Relaxed structures: P42/nmc ZrO2(001) on Fm-3m BaO(100)

5 cells of ZrO2(001) on 4 of BaO(100), with [2-10] along [011]; the film is strained by −3.0% and −3.0% in the plane and +1.5% along its normal. The learned potential PET-MAD placed the film on the substrate, for up to three pairs of terminations. DFT then relaxed up to 6 Å on each side of the interface, with the rest of the substrate held and the rest of the film rigid, and the same atoms of each slab alone.

The strained slab of P42/nmc ZrO2(001) alone (70 O and 35 Zr atoms), relaxed in r2SCAN+rVV10:
105
Lattice="7.8013 0 0 0 7.8013 0 0 0 32" pbc="T T F"
O 4.135 0.096 7.028
O 7.255 1.657 7.028
O 2.574 3.217 7.028
O 5.695 4.777 7.028
O 1.014 6.337 7.028
Zr 5.695 0.875 8.014
Zr 1.014 2.436 8.014
Zr 4.135 3.996 8.014
Zr 7.255 5.556 8.014
Zr 2.574 7.117 8.014
O 1.795 0.876 9.002
O 4.916 2.436 9.002
O 0.235 3.996 9.002
O 3.356 5.557 9.002
O 6.476 7.117 9.002
O 4.136 0.096 9.687
O 7.256 1.656 9.687
O 2.576 3.216 9.687
O 5.696 4.777 9.687
O 1.015 6.337 9.687
Zr 0.235 0.096 10.704
Zr 3.356 1.656 10.704
Zr 6.476 3.216 10.704
Zr 1.796 4.777 10.704
Zr 4.916 6.337 10.704
O 1.795 0.876 11.745
O 4.916 2.437 11.745
O 0.235 3.997 11.745
O 3.356 5.557 11.745
O 6.476 7.118 11.745
O 4.136 0.097 12.31
O 7.256 1.657 12.31
O 2.575 3.217 12.31
O 5.696 4.777 12.31
O 1.015 6.338 12.31
Zr 5.695 0.877 13.36
Zr 1.014 2.438 13.36
Zr 4.135 3.998 13.36
Zr 7.255 5.558 13.36
Zr 2.575 7.119 13.36
O 1.796 0.878 14.43
O 4.916 2.438 14.43
O 0.235 3.999 14.43
O 3.356 5.559 14.43
O 6.476 7.119 14.43
O 4.137 0.098 14.931
O 7.258 1.658 14.931
O 2.577 3.218 14.931
O 5.697 4.779 14.931
O 1.017 6.339 14.931
Zr 0.234 0.098 16
Zr 3.355 1.658 16
Zr 6.476 3.218 16
Zr 1.795 4.778 16
Zr 4.915 6.339 16
O 1.796 0.877 17.071
O 4.916 2.437 17.071
O 0.235 3.997 17.071
O 3.356 5.558 17.071
O 6.476 7.118 17.071
O 4.135 0.097 17.571
O 7.256 1.657 17.571
O 2.575 3.218 17.571
O 5.695 4.778 17.571
O 1.014 6.338 17.571
Zr 5.695 0.877 18.64
Zr 1.014 2.438 18.64
Zr 4.135 3.998 18.64
Zr 7.255 5.558 18.64
Zr 2.575 7.119 18.64
O 1.796 0.878 19.685
O 4.917 2.439 19.685
O 0.236 3.999 19.685
O 3.357 5.559 19.685
O 6.477 7.12 19.685
O 4.136 0.097 20.255
O 7.257 1.657 20.255
O 2.576 3.218 20.255
O 5.696 4.778 20.255
O 1.016 6.338 20.255
Zr 0.228 0.095 21.296
Zr 3.348 1.655 21.296
Zr 6.469 3.215 21.296
Zr 1.788 4.776 21.296
Zr 4.908 6.336 21.296
O 1.792 0.869 22.31
O 4.913 2.429 22.31
O 0.232 3.989 22.31
O 3.353 5.549 22.31
O 6.473 7.11 22.31
O 4.133 0.088 22.992
O 7.254 1.649 22.992
O 2.573 3.209 22.992
O 5.694 4.769 22.992
O 1.013 6.329 22.992
Zr 5.694 0.868 23.981
Zr 1.013 2.428 23.981
Zr 4.134 3.988 23.981
Zr 7.254 5.548 23.981
Zr 2.573 7.109 23.981
O 1.794 0.869 24.976
O 4.915 2.429 24.976
O 0.234 3.99 24.976
O 3.354 5.55 24.976
O 6.475 7.11 24.976
